Relaxed surfaces of GeSb4Te4 (P-3m1)

Miller indices refer to the conventional cell with roughly a = 4.3 Å, c = 17.4 Å. A slab's termination, or an adsorbate's site, needn't be the most stable one. Unless it was free, the lattice is the bulk crystal's, which may come from another functional.

A (0001) slab (1 Ge, 4 Sb and 4 Te atoms), relaxed in RPBE with the first 5 atoms held:
9
Lattice="4.2768 0 0 -2.1384 3.7038 0 0 0 29.3363" pbc="T T F"
Te 0 0 11.317
Sb 2.138 1.235 13.049
Te 0 2.469 15.065
Ge 0 0 16.757
Te 2.138 1.235 18.448
Sb 2.138 1.235 4.1
Sb 0 2.469 5.696
Sb 0 2.469 20.532
Te 0 0 22.264

A (0001) slab with C added as an adsorbate (1 C, 3 Ge, 12 Sb and 12 Te atoms), relaxed in RPBE with the first 21 atoms held:
28
Lattice="0 7.4077 0 -6.4152 3.7038 0 0 0 29.3363" pbc="T T F"
Sb -2.138 1.235 2.85
Sb -4.277 4.938 2.85
Sb 0 4.938 2.85
Sb -4.277 2.469 4.446
Sb 0 2.469 4.446
Sb -2.138 6.173 4.446
Te 0 0 10.067
Te -2.138 3.704 10.067
Te -4.277 7.408 10.067
Sb -2.138 1.235 11.799
Sb -4.277 4.938 11.799
Sb 0 4.938 11.799
Te -4.277 2.469 13.815
Te 0 2.469 13.815
Te -2.138 6.173 13.815
Ge 0 0 15.507
Ge -2.138 3.704 15.507
Ge -4.277 7.408 15.507
Te -2.138 1.235 17.198
Te -4.277 4.938 17.198
Te 0 4.938 17.198
Sb -4.371 9.723 19.105
Sb -2.343 6.619 19.392
Sb -6.412 5.918 19.831
C -3.5 8.17 20.501
Te -6.357 10.729 21.12
Te -2.437 2.422 21.511
Te -4.634 6.936 21.909

A (0001) slab with C added as an adsorbate (1 C, 3 Ge, 12 Sb and 12 Te atoms), relaxed in RPBE with the first 21 atoms held:
28
Lattice="0 7.4077 0 -6.4152 3.7038 0 0 0 29.3363" pbc="T T F"
Sb -2.138 1.235 2.85
Sb -4.277 4.938 2.85
Sb 0 4.938 2.85
Sb -4.277 2.469 4.446
Sb 0 2.469 4.446
Sb -2.138 6.173 4.446
Te 0 0 10.067
Te -2.138 3.704 10.067
Te -4.277 7.408 10.067
Sb -2.138 1.235 11.799
Sb -4.277 4.938 11.799
Sb 0 4.938 11.799
Te -4.277 2.469 13.815
Te 0 2.469 13.815
Te -2.138 6.173 13.815
Ge 0 0 15.507
Ge -2.138 3.704 15.507
Ge -4.277 7.408 15.507
Te -2.138 1.235 17.198
Te -4.277 4.938 17.198
Te 0 4.938 17.198
Sb -2.14 6.024 19.173
Sb -4.276 9.728 19.173
Sb 0 2.448 19.783
Te -2.298 3.748 21.042
Te -4.117 7.452 21.042
Te 0 6.73 21.515
C 0 1.327 21.628

A (0001) slab with C added as an adsorbate (1 C, 3 Ge, 12 Sb and 12 Te atoms), relaxed in RPBE with the first 21 atoms held:
28
Lattice="0 7.4077 0 -6.4152 3.7038 0 0 0 29.3363" pbc="T T F"
Te 0 0 5.823
Te -2.138 3.704 5.823
Te -4.277 7.408 5.823
Sb -4.277 2.469 7.554
Sb 0 2.469 7.554
Sb -2.138 6.173 7.554
Te -2.138 1.235 9.638
Te -4.277 4.938 9.638
Te 0 4.938 9.638
Ge 0 0 11.33
Ge -2.138 3.704 11.33
Ge -4.277 7.408 11.33
Te -4.277 2.469 13.021
Te 0 2.469 13.021
Te -2.138 6.173 13.021
Sb -2.138 1.235 15.038
Sb -4.277 4.938 15.038
Sb 0 4.938 15.038
Te 0 0 16.77
Te -2.138 3.704 16.77
Te -4.277 7.408 16.77
Sb -0.933 2.827 22.221
Sb -5.426 3.218 22.553
Sb -2.861 6.334 22.823
C -0.005 1.271 23.461
Sb -0.607 5.035 24.096
Sb -2.025 1.255 24.364
Sb -4.607 4.944 24.7

A (0001) slab (3 Ge, 12 Sb and 12 Te atoms), relaxed in RPBE with the first 21 atoms held:
27
Lattice="0 7.4077 0 -6.4152 3.7038 0 0 0 29.3363" pbc="T T F"
Sb -2.138 1.235 2.85
Sb -4.277 4.938 2.85
Sb 0 4.938 2.85
Sb -4.277 2.469 4.446
Sb 0 2.469 4.446
Sb -2.138 6.173 4.446
Te 0 0 10.067
Te -2.138 3.704 10.067
Te -4.277 7.408 10.067
Sb -2.138 1.235 11.799
Sb -4.277 4.938 11.799
Sb 0 4.938 11.799
Te -4.277 2.469 13.815
Te 0 2.469 13.815
Te -2.138 6.173 13.815
Ge 0 0 15.507
Ge -2.138 3.704 15.507
Ge -4.277 7.408 15.507
Te -2.138 1.235 17.198
Te -4.277 4.938 17.198
Te 0 4.938 17.198
Sb 0 2.452 19.289
Sb -2.14 6.156 19.284
Sb -4.275 9.86 19.284
Te -2.138 3.699 21.018
Te -4.278 7.403 21.018
Te 0 7.403 21.013

A (0001) slab with N added as an adsorbate (3 Ge, 1 N, 12 Sb and 12 Te atoms), relaxed in RPBE with the first 21 atoms held:
28
Lattice="0 7.4077 0 -6.4152 3.7038 0 0 0 29.3363" pbc="T T F"
Sb -2.138 1.235 2.85
Sb -4.277 4.938 2.85
Sb 0 4.938 2.85
Sb -4.277 2.469 4.446
Sb 0 2.469 4.446
Sb -2.138 6.173 4.446
Te 0 0 10.067
Te -2.138 3.704 10.067
Te -4.277 7.408 10.067
Sb -2.138 1.235 11.799
Sb -4.277 4.938 11.799
Sb 0 4.938 11.799
Te -4.277 2.469 13.815
Te 0 2.469 13.815
Te -2.138 6.173 13.815
Ge 0 0 15.507
Ge -2.138 3.704 15.507
Ge -4.277 7.408 15.507
Te -2.138 1.235 17.198
Te -4.277 4.938 17.198
Te 0 4.938 17.198
Sb -6.413 6.085 19.216
Sb -4.279 9.789 19.216
Sb -2.138 6.128 19.848
Te -6.235 3.808 21.068
Te -4.457 7.512 21.068
Te -2.138 3.002 21.34
N -2.138 4.963 21.518

A (0001) slab with N added as an adsorbate (3 Ge, 1 N, 12 Sb and 12 Te atoms), relaxed in RPBE with the first 21 atoms held:
28
Lattice="0 7.4077 0 -6.4152 3.7038 0 0 0 29.3363" pbc="T T F"
Te 0 0 5.823
Te -2.138 3.704 5.823
Te -4.277 7.408 5.823
Sb -4.277 2.469 7.554
Sb 0 2.469 7.554
Sb -2.138 6.173 7.554
Te -2.138 1.235 9.638
Te -4.277 4.938 9.638
Te 0 4.938 9.638
Ge 0 0 11.33
Ge -2.138 3.704 11.33
Ge -4.277 7.408 11.33
Te -4.277 2.469 13.021
Te 0 2.469 13.021
Te -2.138 6.173 13.021
Sb -2.138 1.235 15.038
Sb -4.277 4.938 15.038
Sb 0 4.938 15.038
Te 0 0 16.77
Te -2.138 3.704 16.77
Te -4.277 7.408 16.77
Sb -4.969 2.869 22.148
Sb -5.896 5.776 22.642
Sb -1.535 5.922 22.642
Sb -1.455 0.84 24.441
Sb -4.413 4.415 24.668
Sb -6.03 9.022 24.668
N -6.255 3.612 25.487

A (0001) slab with N added as an adsorbate (3 Ge, 1 N, 12 Sb and 12 Te atoms), relaxed in RPBE with the first 21 atoms held:
28
Lattice="0 7.4077 0 -6.4152 3.7038 0 0 0 29.3363" pbc="T T F"
Te 0 0 5.823
Te -2.138 3.704 5.823
Te -4.277 7.408 5.823
Sb -4.277 2.469 7.554
Sb 0 2.469 7.554
Sb -2.138 6.173 7.554
Te -2.138 1.235 9.638
Te -4.277 4.938 9.638
Te 0 4.938 9.638
Ge 0 0 11.33
Ge -2.138 3.704 11.33
Ge -4.277 7.408 11.33
Te -4.277 2.469 13.021
Te 0 2.469 13.021
Te -2.138 6.173 13.021
Sb -2.138 1.235 15.038
Sb -4.277 4.938 15.038
Sb 0 4.938 15.038
Te 0 0 16.77
Te -2.138 3.704 16.77
Te -4.277 7.408 16.77
Sb -0.675 2.652 21.807
Sb -2.677 6.276 22.492
Sb -3.611 2.401 22.728
N -0.073 1.359 23.369
Sb -0.379 4.873 23.528
Sb -4.572 4.799 24.226
Sb -1.804 8.24 24.467

A (0001) slab with H added as an adsorbate (3 Ge, 1 H, 12 Sb and 12 Te atoms), relaxed in RPBE with the first 21 atoms held:
28
Lattice="0 7.4077 0 -6.4152 3.7038 0 0 0 29.3363" pbc="T T F"
Te 0 0 5.823
Te -2.138 3.704 5.823
Te -4.277 7.408 5.823
Sb -4.277 2.469 7.554
Sb 0 2.469 7.554
Sb -2.138 6.173 7.554
Te -2.138 1.235 9.638
Te -4.277 4.938 9.638
Te 0 4.938 9.638
Ge 0 0 11.33
Ge -2.138 3.704 11.33
Ge -4.277 7.408 11.33
Te -4.277 2.469 13.021
Te 0 2.469 13.021
Te -2.138 6.173 13.021
Sb -2.138 1.235 15.038
Sb -4.277 4.938 15.038
Sb 0 4.938 15.038
Te 0 0 16.77
Te -2.138 3.704 16.77
Te -4.277 7.408 16.77
Sb -4.277 2.491 22.053
Sb 0 2.491 22.053
Sb -2.138 6.195 23.656
Sb -2.138 1.868 23.888
Sb -4.806 4.655 23.889
Sb -5.886 8.358 23.889
H -2.138 6.195 25.382

A (0001) slab with H added as an adsorbate (3 Ge, 1 H, 12 Sb and 12 Te atoms), relaxed in RPBE with the first 21 atoms held:
28
Lattice="0 7.4077 0 -6.4152 3.7038 0 0 0 29.3363" pbc="T T F"
Te 0 0 5.823
Te -2.138 3.704 5.823
Te -4.277 7.408 5.823
Sb -4.277 2.469 7.554
Sb 0 2.469 7.554
Sb -2.138 6.173 7.554
Te -2.138 1.235 9.638
Te -4.277 4.938 9.638
Te 0 4.938 9.638
Ge 0 0 11.33
Ge -2.138 3.704 11.33
Ge -4.277 7.408 11.33
Te -4.277 2.469 13.021
Te 0 2.469 13.021
Te -2.138 6.173 13.021
Sb -2.138 1.235 15.038
Sb -4.277 4.938 15.038
Sb 0 4.938 15.038
Te 0 0 16.77
Te -2.138 3.704 16.77
Te -4.277 7.408 16.77
H -5.261 3.306 21.263
Sb -4.108 2.664 22.407
Sb -6.23 6.273 22.528
Sb -1.844 6.43 22.585
Sb -4.116 5.051 24.063
Sb -6.152 8.847 24.075
Sb -1.091 0.974 24.531

A (0001) slab with N added as an adsorbate (3 Ge, 1 N, 12 Sb and 12 Te atoms), relaxed in RPBE with the first 21 atoms held:
28
Lattice="0 7.4094 0 -6.4168 3.7047 0 0 0 29.2442" pbc="T T F"
Te 0 0 5.812
Te -2.139 3.705 5.812
Te -4.278 7.409 5.812
Sb -4.278 2.47 7.544
Sb 0 2.47 7.544
Sb -2.139 6.175 7.544
Te -2.139 1.235 9.628
Te -4.278 4.94 9.628
Te 0 4.94 9.628
Ge 0 0 11.313
Ge -2.139 3.705 11.313
Ge -4.278 7.409 11.313
Te -4.278 2.47 12.997
Te 0 2.47 12.997
Te -2.139 6.175 12.997
Sb -2.139 1.235 15.006
Sb -4.278 4.94 15.006
Sb 0 4.94 15.006
Te 0 0 16.735
Te -2.139 3.705 16.735
Te -4.278 7.409 16.735
Sb -5.39 3.112 21.881
Sb -6.343 6.012 22.39
Sb -1.962 6.192 22.39
Sb -1.858 1.073 24.228
Sb -4.82 4.656 24.392
Sb -0.025 5.551 24.392
N -0.231 0.133 25.234

A (0001) slab with N added as an adsorbate (3 Ge, 1 N, 12 Sb and 12 Te atoms), relaxed in RPBE with the first 21 atoms held:
28
Lattice="0 7.4094 0 -6.4168 3.7047 0 0 0 29.2442" pbc="T T F"
Sb -2.139 1.235 2.653
Sb -4.278 4.94 2.653
Sb 0 4.94 2.653
Sb -4.278 2.47 4.248
Sb 0 2.47 4.248
Sb -2.139 6.175 4.248
Te 0 0 10.009
Te -2.139 3.705 10.009
Te -4.278 7.409 10.009
Sb -2.139 1.235 11.738
Sb -4.278 4.94 11.738
Sb 0 4.94 11.738
Te -4.278 2.47 13.747
Te 0 2.47 13.747
Te -2.139 6.175 13.747
Ge 0 0 15.432
Ge -2.139 3.705 15.432
Ge -4.278 7.409 15.432
Te -2.139 1.235 17.116
Te -4.278 4.94 17.116
Te 0 4.94 17.116
Sb -6.415 6.079 19.143
Sb -4.279 9.784 19.143
Sb -2.139 6.125 19.767
Te -6.232 3.805 20.99
Te -4.462 7.51 20.99
Te -2.139 2.999 21.26
N -2.139 4.962 21.436

A (0001) slab with N added as an adsorbate (3 Ge, 1 N, 12 Sb and 12 Te atoms), relaxed in RPBE with the first 21 atoms held:
28
Lattice="0 7.4094 0 -6.4168 3.7047 0 0 0 29.2442" pbc="T T F"
Te 0 0 5.812
Te -2.139 3.705 5.812
Te -4.278 7.409 5.812
Sb -4.278 2.47 7.544
Sb 0 2.47 7.544
Sb -2.139 6.175 7.544
Te -2.139 1.235 9.628
Te -4.278 4.94 9.628
Te 0 4.94 9.628
Ge 0 0 11.313
Ge -2.139 3.705 11.313
Ge -4.278 7.409 11.313
Te -4.278 2.47 12.997
Te 0 2.47 12.997
Te -2.139 6.175 12.997
Sb -2.139 1.235 15.006
Sb -4.278 4.94 15.006
Sb 0 4.94 15.006
Te 0 0 16.735
Te -2.139 3.705 16.735
Te -4.278 7.409 16.735
Sb -0.492 2.951 22.358
Sb -2.481 6.555 23.055
Sb -3.427 2.706 23.293
N -6.311 5.318 23.886
Sb -0.178 5.158 24.085
Sb -4.403 5.096 24.778
Sb -1.618 1.118 25.018

A (0001) slab (3 Ge, 12 Sb and 12 Te atoms), relaxed in RPBE with the first 21 atoms held:
27
Lattice="0 7.4094 0 -6.4168 3.7047 0 0 0 29.2442" pbc="T T F"
Te 0 0 5.812
Te -2.139 3.705 5.812
Te -4.278 7.409 5.812
Sb -4.278 2.47 7.544
Sb 0 2.47 7.544
Sb -2.139 6.175 7.544
Te -2.139 1.235 9.628
Te -4.278 4.94 9.628
Te 0 4.94 9.628
Ge 0 0 11.313
Ge -2.139 3.705 11.313
Ge -4.278 7.409 11.313
Te -4.278 2.47 12.997
Te 0 2.47 12.997
Te -2.139 6.175 12.997
Sb -2.139 1.235 15.006
Sb -4.278 4.94 15.006
Sb 0 4.94 15.006
Te 0 0 16.735
Te -2.139 3.705 16.735
Te -4.278 7.409 16.735
Sb -4.238 2.697 22.936
Sb -6.378 6.401 22.937
Sb -2.1 6.4 22.936
Sb -2.1 1.46 24.531
Sb -4.239 5.166 24.532
Sb -6.377 8.871 24.533

A (0001) slab with GeSb2Te4 beyond the crystal's formula (2 Ge, 6 Sb and 8 Te atoms), relaxed in r2SCAN+rVV10:
16
Lattice="4.2778 0 0 -2.1389 3.7047 0 0 0 42.5013" pbc="T T F"
Te 0 0 7.103
Sb 2.139 1.235 8.784
Te 0 2.47 10.79
Ge 0 0 12.455
Te 2.139 1.235 14.136
Sb 0 2.47 16.126
Te 0 0 17.833
Sb 2.139 1.235 20.481
Sb 0 2.47 22.021
Te 0 0 24.669
Sb 2.139 1.235 26.375
Te 0 2.47 28.365
Ge 0 0 30.046
Te 2.139 1.235 31.711
Sb 0 2.47 33.717
Te 0 0 35.398

A (0001) slab with Sb2 beyond the crystal's formula (1 Ge, 6 Sb and 4 Te atoms), relaxed in r2SCAN+rVV10:
11
Lattice="4.2778 0 0 -2.1389 3.7047 0 0 0 33.3262" pbc="T T F"
Sb 2.139 1.235 7.104
Sb 0 2.47 8.646
Te 0 0 11.299
Sb 2.139 1.235 13
Te 0 2.47 14.997
Ge 0 0 16.663
Te 2.139 1.235 18.329
Sb 0 2.47 20.326
Te 0 0 22.027
Sb 2.139 1.235 24.681
Sb 0 2.47 26.223

A (0001) slab with Ge2Sb2Te6 beyond the crystal's formula (4 Ge, 10 Sb and 14 Te atoms), relaxed in r2SCAN+rVV10:
28
Lattice="4.2778 0 0 0 7.4094 0 0 0 42.5013" pbc="T T F"
Te 0 6.835 7.322
Sb 2.139 0.62 8.766
Te 0 2.431 10.917
Te 2.139 6.179 10.933
Ge 0 0.013 12.372
Ge 2.139 3.381 12.518
Te 2.139 1.243 14.323
Te 0 4.946 14.341
Sb 0 2.441 16.196
Sb 2.139 6.058 16.238
Te 0 0.021 17.983
Te 2.139 3.707 17.991
Sb 2.139 1.219 20.469
Sb 0 4.938 20.492
Sb 0 2.471 22.01
Sb 2.139 6.19 22.033
Te 2.139 3.703 24.51
Te 0 7.388 24.518
Sb 2.139 1.352 26.263
Sb 0 4.969 26.305
Te 0 2.463 28.161
Te 2.139 6.166 28.179
Ge 2.139 4.028 29.983
Ge 0 7.396 30.129
Te 2.139 1.23 31.569
Te 0 4.978 31.584
Sb 2.139 6.789 33.735
Te 0 0.574 35.179
